Relaxed structures from a DFT study of the reaction GeCl4(g) → GeCl3* + Cl* (dissociative adsorption) at two neighbouring rebonded atoms at a step's foot (bare Si and bare Si) on otherwise H-covered Si(001)-2×1 with rebonded SB steps

They can include metastable forms and reference structures, such as a clean host or a free molecule. Learned potentials proposed many of the starting structures, and made any amorphous part.

A slab (Cl4GeH90Si204), relaxed in r2SCAN+rVV10 with the first 128 atoms held:
299
Lattice="15.3748 0 0 0 30.7495 0 0 0 27.5" pbc="T T F"
H 1.922 0.789 6
H 5.766 0.789 6
H 9.609 0.789 6
H 13.453 0.789 6
H 1.922 3.055 6
H 5.766 3.055 6
H 9.609 3.055 6
H 13.453 3.055 6
H 1.922 4.633 6
H 5.766 4.633 6
H 9.609 4.633 6
H 13.453 4.633 6
H 1.922 6.899 6
H 5.766 6.899 6
H 9.609 6.899 6
H 13.453 6.899 6
H 1.922 8.476 6
H 5.766 8.476 6
H 9.609 8.476 6
H 13.453 8.476 6
H 1.922 10.742 6
H 5.766 10.742 6
H 9.609 10.742 6
H 13.453 10.742 6
H 1.922 12.32 6
H 5.766 12.32 6
H 9.609 12.32 6
H 13.453 12.32 6
H 1.922 14.586 6
H 5.766 14.586 6
H 9.609 14.586 6
H 13.453 14.586 6
H 1.922 16.164 6
H 5.766 16.164 6
H 9.609 16.164 6
H 13.453 16.164 6
H 1.922 18.43 6
H 5.766 18.43 6
H 9.609 18.43 6
H 13.453 18.43 6
H 1.922 20.007 6
H 5.766 20.007 6
H 9.609 20.007 6
H 13.453 20.007 6
H 1.922 22.273 6
H 5.766 22.273 6
H 9.609 22.273 6
H 13.453 22.273 6
H 1.922 23.851 6
H 5.766 23.851 6
H 9.609 23.851 6
H 13.453 23.851 6
H 1.922 26.117 6
H 5.766 26.117 6
H 9.609 26.117 6
H 13.453 26.117 6
H 1.922 27.695 6
H 5.766 27.695 6
H 9.609 27.695 6
H 13.453 27.695 6
H 1.922 29.961 6
H 5.766 29.961 6
H 9.609 29.961 6
H 13.453 29.961 6
Si 1.922 1.922 6.968
Si 5.766 1.922 6.968
Si 9.609 1.922 6.968
Si 13.453 1.922 6.968
Si 1.922 5.766 6.968
Si 5.766 5.766 6.968
Si 9.609 5.766 6.968
Si 13.453 5.766 6.968
Si 1.922 9.609 6.968
Si 5.766 9.609 6.968
Si 9.609 9.609 6.968
Si 13.453 9.609 6.968
Si 1.922 13.453 6.968
Si 5.766 13.453 6.968
Si 9.609 13.453 6.968
Si 13.453 13.453 6.968
Si 1.922 17.297 6.968
Si 5.766 17.297 6.968
Si 9.609 17.297 6.968
Si 13.453 17.297 6.968
Si 1.922 21.14 6.968
Si 5.766 21.14 6.968
Si 9.609 21.14 6.968
Si 13.453 21.14 6.968
Si 1.922 24.984 6.968
Si 5.766 24.984 6.968
Si 9.609 24.984 6.968
Si 13.453 24.984 6.968
Si 1.922 28.828 6.968
Si 5.766 28.828 6.968
Si 9.609 28.828 6.968
Si 13.453 28.828 6.968
Si 0 1.922 8.327
Si 3.844 1.922 8.327
Si 7.687 1.922 8.327
Si 11.531 1.922 8.327
Si 0 5.766 8.327
Si 3.844 5.766 8.327
Si 7.687 5.766 8.327
Si 11.531 5.766 8.327
Si 0 9.609 8.327
Si 3.844 9.609 8.327
Si 7.687 9.609 8.327
Si 11.531 9.609 8.327
Si 0 13.453 8.327
Si 3.844 13.453 8.327
Si 7.687 13.453 8.327
Si 11.531 13.453 8.327
Si 0 17.297 8.327
Si 3.844 17.297 8.327
Si 7.687 17.297 8.327
Si 11.531 17.297 8.327
Si 0 21.14 8.327
Si 3.844 21.14 8.327
Si 7.687 21.14 8.327
Si 11.531 21.14 8.327
Si 0 24.984 8.327
Si 3.844 24.984 8.327
Si 7.687 24.984 8.327
Si 11.531 24.984 8.327
Si 0 28.828 8.327
Si 3.844 28.828 8.327
Si 7.687 28.828 8.327
Si 11.531 28.828 8.327
Si 0 3.844 9.63
Si 3.844 3.844 9.63
Si 7.688 3.844 9.63
Si 11.531 3.844 9.63
Si 3.863 11.527 9.615
Si 7.67 11.525 9.62
Si 11.548 11.525 9.621
Si 15.357 11.527 9.613
Si 3.863 26.911 9.616
Si 7.668 26.911 9.616
Si 11.551 26.911 9.616
Si 15.355 26.911 9.616
Si 3.867 15.381 9.668
Si 7.66 15.382 9.667
Si 11.557 15.381 9.668
Si 15.351 15.381 9.667
Si 3.876 19.218 9.711
Si 7.654 19.218 9.711
Si 11.564 19.218 9.711
Si 15.342 19.218 9.711
Si 3.868 23.056 9.669
Si 7.662 23.057 9.669
Si 11.556 23.057 9.669
Si 15.35 23.056 9.669
Si 0 7.717 9.792
Si 3.845 7.717 9.793
Si 7.685 7.717 9.794
Si 11.534 7.718 9.794
Si 3.846 30.719 9.794
Si 7.686 30.719 9.795
Si 11.533 30.719 9.795
Si 15.373 30.719 9.795
Si 1.922 3.843 10.944
Si 5.766 3.843 10.944
Si 9.609 3.842 10.944
Si 13.453 3.843 10.945
Si 1.922 11.497 10.867
Si 9.608 11.492 10.887
Si 9.607 15.388 10.948
Si 1.922 26.94 10.869
Si 9.609 26.94 10.869
Si 5.767 11.58 10.958
Si 13.454 11.579 10.956
Si 1.921 15.38 10.954
Si 1.922 19.218 11.007
Si 9.609 19.219 11.006
Si 1.922 23.056 10.953
Si 9.609 23.057 10.953
Si 5.765 26.857 10.958
Si 13.453 26.857 10.958
Si 5.764 15.43 11.073
Si 13.456 15.431 11.071
Si 5.765 23.009 11.073
Si 13.453 23.009 11.073
Si 1.922 7.757 11.233
Si 5.765 7.775 11.242
Si 9.609 7.752 11.232
Si 13.455 7.774 11.24
Si 5.765 19.218 11.175
Si 13.453 19.219 11.174
Si 1.922 30.679 11.234
Si 5.765 30.659 11.245
Si 9.609 30.679 11.234
Si 13.453 30.659 11.245
Si 1.921 13.392 12.161
Si 9.607 13.404 12.156
Si 1.922 25.043 12.161
Si 9.609 25.043 12.161
Si 5.759 13.472 12.337
Si 13.461 13.473 12.333
Si 1.921 17.268 12.305
Si 9.609 17.271 12.305
Si 1.922 21.167 12.304
Si 9.609 21.169 12.304
Si 5.766 24.966 12.338
Si 13.453 24.967 12.338
Si 1.922 2.009 12.429
Si 5.766 2.003 12.426
Si 9.61 2.009 12.429
Si 13.453 2.003 12.427
Si 1.922 5.677 12.428
Si 5.766 5.683 12.426
Si 9.609 5.675 12.429
Si 13.453 5.683 12.426
Si 1.921 9.848 12.522
Si 9.609 9.825 12.544
Si 1.922 28.588 12.525
Si 9.609 28.588 12.525
Si 5.762 9.871 12.555
Si 13.461 9.869 12.551
Si 5.765 17.272 12.558
Si 13.453 17.273 12.556
Si 5.765 21.165 12.556
Si 13.453 21.165 12.556
Si 5.765 28.557 12.559
Si 13.453 28.557 12.559
Si 11.471 13.154 13.547
Si -0.001 2.638 13.642
Si 3.845 2.638 13.642
Si 7.686 2.638 13.642
Si 11.533 2.639 13.642
Si -0.001 5.049 13.642
Si 3.845 5.049 13.642
Si 7.686 5.049 13.642
Si 11.533 5.05 13.642
Si 0.064 13.128 13.57
Si 3.779 13.131 13.569
Si 7.748 13.15 13.56
Si 0.062 25.303 13.567
Si 3.781 25.303 13.567
Si 7.75 25.303 13.567
Si 11.469 25.303 13.567
Si 0.025 10.629 13.737
Si 3.818 10.631 13.734
Si 7.704 10.651 13.7
Si 11.518 10.659 13.676
Si 0.024 27.802 13.736
Si 3.82 27.802 13.736
Si 7.711 27.802 13.736
Si 11.507 27.802 13.736
Si 0.114 17.179 13.805
Si 3.727 17.179 13.805
Si 7.803 17.183 13.806
Si 11.415 17.182 13.805
Si 0.115 21.256 13.804
Si 3.728 21.256 13.804
Si 7.803 21.257 13.804
Si 11.415 21.257 13.804
Si 0.71 15.064 14.902
Si 3.131 15.065 14.902
Si 8.403 15.071 14.906
Si 10.823 15.069 14.901
Si 0.711 23.369 14.9
Si 3.132 23.369 14.9
Si 8.399 23.37 14.901
Si 10.82 23.37 14.9
H 0 2.112 15.04
H 3.844 2.112 15.039
H 7.686 2.111 15.039
H 11.532 2.113 15.04
H -0.001 5.576 15.039
H 3.845 5.575 15.039
H 7.687 5.575 15.04
H 11.532 5.578 15.04
Si 0.714 19.218 14.981
Si 3.129 19.218 14.981
Si 8.402 19.221 14.981
Si 10.817 19.22 14.98
H 0.044 10.135 15.145
H 3.803 10.14 15.143
H 0.04 28.293 15.146
H 3.804 28.293 15.146
H 7.727 28.293 15.146
H 11.491 28.293 15.146
H 0.224 15.063 16.315
H 3.615 15.066 16.316
H 7.917 15.066 16.319
H 11.313 15.064 16.313
H 0.227 23.369 16.314
H 3.616 23.369 16.314
H 7.915 23.37 16.314
H 11.304 23.37 16.314
H 0.221 19.218 16.391
H 3.622 19.218 16.391
H 7.909 19.221 16.391
H 11.311 19.22 16.39
Cl 13.335 12.33 16.743
Cl 9.902 11.747 16.887
Cl 12.138 9.096 17.099
Ge 11.806 11.128 17.591
Cl 11.856 11.345 19.694
